Relaxed structures from a DFT study of Mg on Si's site in SiC (P63mc)

They can include metastable forms and reference structures, such as a clean host or a free molecule. Learned potentials proposed many of the starting structures, and made any amorphous part.

A periodic cell (C80MgSi79, charge -1, net moment 1 μB), relaxed in HSE06:
160
Lattice="-6.1558 10.6622 0 7.6948 -2.6655 -10.0772 -12.3116 -5.3311 0" pbc="T T T"
Si 1.506 -2.691 -10.065
Si 3.089 0.035 -10.061
Si 1.546 2.669 -10.075
C -6.155 -5.328 -8.189
C -3.078 -5.33 -8.189
C -7.696 -2.664 -8.191
C -4.617 -2.66 -8.188
C -1.541 -2.666 -8.189
C 1.537 -2.67 -8.185
C -9.237 0.003 -8.191
C -6.158 0 -8.189
C -3.077 0.002 -8.191
C 0.003 -0.001 -8.19
C 3.082 0.004 -8.181
C -10.776 2.669 -8.19
C -7.694 2.665 -8.188
C -4.619 2.662 -8.188
C -1.537 2.667 -8.19
C 1.542 2.668 -8.187
C -6.157 5.329 -8.192
C -3.08 5.331 -8.192
C -0.002 5.337 -8.193
C 4.603 -2.657 -8.013
Si -4.622 -6.221 -7.56
Si -6.157 -3.558 -7.563
Si -3.081 -3.555 -7.559
Si 0.001 -3.556 -7.558
Si -7.7 -0.888 -7.563
Si -4.616 -0.886 -7.558
Si -1.539 -0.888 -7.56
Si 1.545 -0.891 -7.56
Si -9.242 1.782 -7.562
Si -6.158 1.777 -7.559
Si -3.075 1.779 -7.56
Si 0.002 1.78 -7.561
Si 3.078 1.779 -7.553
Si -7.696 4.442 -7.56
Si -4.611 4.445 -7.565
Si 1.531 4.45 -7.562
Si -1.539 4.452 -7.564
Si 4.622 -0.902 -7.535
Si -3.064 7.112 -7.537
Si -0.018 7.121 -7.546
C -9.237 -3.551 -5.66
C -6.159 -3.552 -5.669
C -3.08 -3.554 -5.667
C -10.774 -0.888 -5.664
C -7.7 -0.89 -5.669
C -4.615 -0.886 -5.665
C -1.538 -0.888 -5.666
C 1.544 -0.891 -5.667
C -9.232 1.778 -5.663
C -6.156 1.776 -5.665
C -3.075 1.777 -5.667
C 0.001 1.778 -5.668
C -10.774 4.444 -5.66
C -7.695 4.443 -5.664
C -4.618 4.443 -5.67
C -1.539 4.45 -5.668
C -6.157 7.107 -5.668
C -7.694 -6.196 -5.636
C -12.296 1.772 -5.641
C -3.097 7.098 -5.637
Si -6.16 -0.004 -5.052
Si -4.614 2.67 -5.053
Si -1.541 7.999 -5.054
Si -9.232 -5.328 -5.031
Si -6.157 -5.326 -5.032
Si -7.696 -2.667 -5.041
Si -4.622 -2.667 -5.046
Si -1.537 -2.667 -5.045
Si -12.31 0.004 -5.035
Si -9.237 0.001 -5.043
Si -3.075 0.001 -5.031
Si 0.006 -0.002 -5.045
Si -10.771 2.666 -5.034
Si -7.694 2.666 -5.042
Si -1.538 2.675 -5.047
Si 1.536 2.667 -5.038
Si -9.236 5.332 -5.039
Si -6.155 5.331 -5.043
Si -3.081 5.331 -5.034
Si -4.62 7.994 -5.032
C -7.698 -2.667 -3.152
C -4.628 -2.673 -3.17
C -9.237 0 -3.153
C -6.167 -0.008 -3.17
C 0.008 -0.003 -3.169
C -13.851 2.666 -3.153
C -4.614 2.676 -3.17
C -1.538 2.68 -3.17
C -6.153 5.331 -3.154
C -7.687 7.993 -3.169
C -9.236 -5.329 -3.145
C -10.776 -2.665 -3.148
C -12.311 0.002 -3.147
C -3.071 -0.003 -3.135
C -10.768 2.67 -3.144
C -7.692 2.666 -3.15
C -12.309 5.331 -3.145
C -9.231 5.334 -3.149
C -3.078 5.33 -3.145
C -4.62 7.999 -3.145
Si -4.63 0.895 -2.564
Si -10.774 -4.444 -2.513
Si -7.694 -4.446 -2.518
Si -12.313 -1.772 -2.513
Si -9.237 -1.779 -2.52
Si -6.154 -1.783 -2.527
Si -3.082 -1.81 -2.513
Si -13.851 0.891 -2.521
Si -10.774 0.892 -2.519
Si -7.697 0.886 -2.524
Si -1.511 0.91 -2.512
Si -15.39 3.554 -2.519
Si -12.314 3.553 -2.52
Si -9.231 3.558 -2.517
Si -6.151 3.556 -2.524
Si -3.072 3.553 -2.523
Si -10.774 6.219 -2.513
Si -7.69 6.224 -2.517
Si -4.616 6.222 -2.519
Si -6.161 8.891 -2.521
C -4.836 1.013 -0.715
C -1.377 0.998 -0.7
C -9.247 8.693 -0.701
C -10.74 -4.444 -0.621
C -9.231 -1.778 -0.625
C -6.156 -1.788 -0.631
C -12.292 -1.738 -0.62
C -13.851 0.89 -0.624
C -10.77 0.9 -0.625
C -7.715 0.887 -0.628
C -12.317 3.542 -0.624
C -15.389 3.554 -0.623
C -9.229 3.554 -0.623
C -6.157 3.562 -0.627
C -3.068 3.558 -0.628
C -13.842 6.214 -0.624
C -10.791 6.183 -0.621
C -7.675 6.197 -0.624
C -4.613 6.223 -0.624
C -6.16 8.891 -0.628
Si -12.308 -5.308 -0.016
Si -13.82 -2.663 -0.013
Si -10.773 -2.665 -0.004
Si -7.693 -2.672 -0.004
Si -15.386 0.002 -0.003
Si -12.305 0.015 0
Si -9.246 -0.004 0
Mg -3.035 -0.022 -0.012
Si -13.855 2.662 -0.002
Si -10.77 2.67 -0.003
Si -7.693 2.665 -0.001
Si -15.379 5.331 -0.001
Si -12.314 5.314 -0.001
Si -9.23 5.333 -0.004
Si -10.76 7.97 -0.015
Si -7.71 7.989 -0.016
Si -4.625 8.005 -0.005

A periodic cell (C80MgSi79, charge -2), relaxed in HSE06:
160
Lattice="-6.1558 10.6622 0 7.6948 -2.6655 -10.0772 -12.3116 -5.3311 0" pbc="T T T"
C -6.157 -5.327 -8.187
C -3.082 -5.332 -8.189
C -7.696 -2.667 -8.188
C -4.617 -2.664 -8.191
C -1.537 -2.666 -8.191
C 1.541 -2.666 -8.191
C 4.618 -2.665 -8.19
C -9.229 -0.001 -8.187
C -6.157 -0.004 -8.188
C -3.076 0.002 -8.19
C 0.003 0.002 -8.186
C 3.076 -0.002 -8.192
C -10.772 2.665 -8.189
C -7.695 2.665 -8.193
C -4.617 2.667 -8.194
C -1.538 2.669 -8.191
C 1.538 2.667 -8.19
C -6.156 5.33 -8.194
C 0.002 5.332 -8.188
C -3.077 5.331 -8.005
Si -4.619 -6.221 -7.559
Si -6.154 -3.553 -7.556
Si -3.076 -3.553 -7.56
Si 0.01 -3.56 -7.566
Si -7.694 -0.889 -7.556
Si -4.614 -0.886 -7.559
Si -1.536 -0.887 -7.562
Si 1.538 -0.898 -7.562
Si 4.614 -0.897 -7.564
Si -9.233 1.778 -7.561
Si -6.148 1.782 -7.566
Si -3.077 1.789 -7.565
Si -0.008 1.781 -7.562
Si 3.073 1.774 -7.563
Si -7.687 4.446 -7.567
Si 1.533 4.447 -7.562
Si -0.006 7.105 -7.562
Si -4.599 4.453 -7.547
Si -1.555 4.454 -7.544
Si -3.077 7.088 -7.545
C -7.697 -6.218 -5.669
C -9.238 -3.556 -5.67
C -6.154 -3.551 -5.664
C -3.078 -3.553 -5.667
C -10.768 -0.888 -5.662
C -7.694 -0.89 -5.665
C -4.615 -0.888 -5.666
C -1.539 -0.888 -5.668
C 1.536 -0.888 -5.663
C -12.312 1.777 -5.659
C -9.234 1.777 -5.663
C -6.157 1.777 -5.671
C -3.077 1.784 -5.667
C 0 1.775 -5.662
C -10.774 4.442 -5.666
C -7.696 4.441 -5.671
C -6.151 7.105 -5.667
C -4.636 4.431 -5.64
C -1.517 4.433 -5.637
C -3.077 7.131 -5.638
Si -3.078 5.331 -5.06
Si -6.16 -5.331 -5.043
Si -7.698 -2.669 -5.042
Si -4.615 -2.664 -5.019
Si -1.533 -2.669 -5.044
Si -12.308 -0.002 -5.031
Si -9.23 -0.001 -5.037
Si -6.153 0.004 -5.043
Si -3.077 0.008 -5.044
Si -0.002 -0.001 -5.039
Si 3.076 -0.002 -5.041
Si -13.852 2.67 -5.033
Si -10.774 2.667 -5.037
Si -7.692 2.667 -5.042
Si -4.621 2.666 -5.034
Si -1.536 2.667 -5.033
Si 1.537 2.665 -5.04
Si -9.23 5.331 -5.044
Si -6.157 5.328 -5.034
Si -4.615 7.998 -5.033
C -9.237 -5.333 -3.152
C -10.777 -2.666 -3.152
C -7.705 -2.672 -3.169
C -6.154 0.009 -3.17
C -3.077 0.011 -3.169
C -7.693 2.667 -3.155
C -12.321 5.326 -3.169
C -9.224 5.329 -3.17
C -3.077 5.33 -3.154
C -7.685 7.992 -3.169
C -4.616 -2.665 -3.137
C -12.306 0.004 -3.142
C -9.231 0 -3.148
C -0.003 -0.001 -3.148
C -13.846 2.666 -3.145
C -10.769 2.669 -3.148
C -4.617 2.663 -3.146
C -1.539 2.665 -3.145
C -6.157 5.333 -3.146
C -4.618 7.998 -3.145
Si -10.776 -4.444 -2.518
Si -7.692 -4.441 -2.523
Si -12.314 -1.775 -2.516
Si -9.233 -1.781 -2.513
Si -6.176 -1.766 -2.506
Si -3.056 -1.764 -2.505
Si -13.853 0.887 -2.52
Si -10.768 0.893 -2.513
Si -7.687 0.89 -2.513
Si -4.616 0.882 -2.52
Si -1.544 0.889 -2.51
Si -15.388 3.552 -2.517
Si -12.311 3.558 -2.51
Si -9.228 3.561 -2.513
Si -6.155 3.555 -2.518
Si -3.08 3.554 -2.52
Si -10.773 6.197 -2.505
Si -7.699 6.224 -2.52
Si -4.616 6.219 -2.52
Si -6.158 8.881 -2.511
C -6.325 -1.683 -0.698
C -10.775 6.027 -0.698
C -9.06 8.985 -0.697
C -10.773 -4.442 -0.624
C -12.319 -1.766 -0.623
C -9.274 -1.781 -0.622
C -13.859 0.877 -0.623
C -10.772 0.892 -0.621
C -7.702 0.915 -0.621
C -4.616 0.885 -0.628
C -1.522 0.925 -0.618
C -12.33 3.522 -0.619
C -9.213 3.536 -0.621
C -15.378 3.552 -0.623
C -6.153 3.556 -0.623
C -3.083 3.553 -0.624
C -13.851 6.219 -0.631
C -7.695 6.223 -0.628
C -4.614 6.219 -0.623
C -6.116 8.881 -0.619
Si -13.849 -2.653 -0.001
Si -10.788 -2.663 -0.002
Si -7.698 -2.645 -0.022
Si -12.31 0.005 -0.003
Si -9.23 -0.001 -0.007
Si -6.173 -0.014 -0.019
Si -3.056 -0.009 -0.018
Si -0.001 -0.001 -0.005
Si -16.913 2.667 -0.002
Si -13.851 2.652 -0.001
Si -10.768 2.672 -0.005
Si -7.695 2.666 -0.001
Si -4.62 2.654 -0.007
Si -15.381 5.335 -0.007
Si -12.294 5.319 -0.021
Si -9.253 5.325 -0.019
Si -6.164 5.336 -0.006
Si -3.083 5.325 -0.002
Mg -10.771 7.998 -0.026
Si -7.69 8.02 -0.017
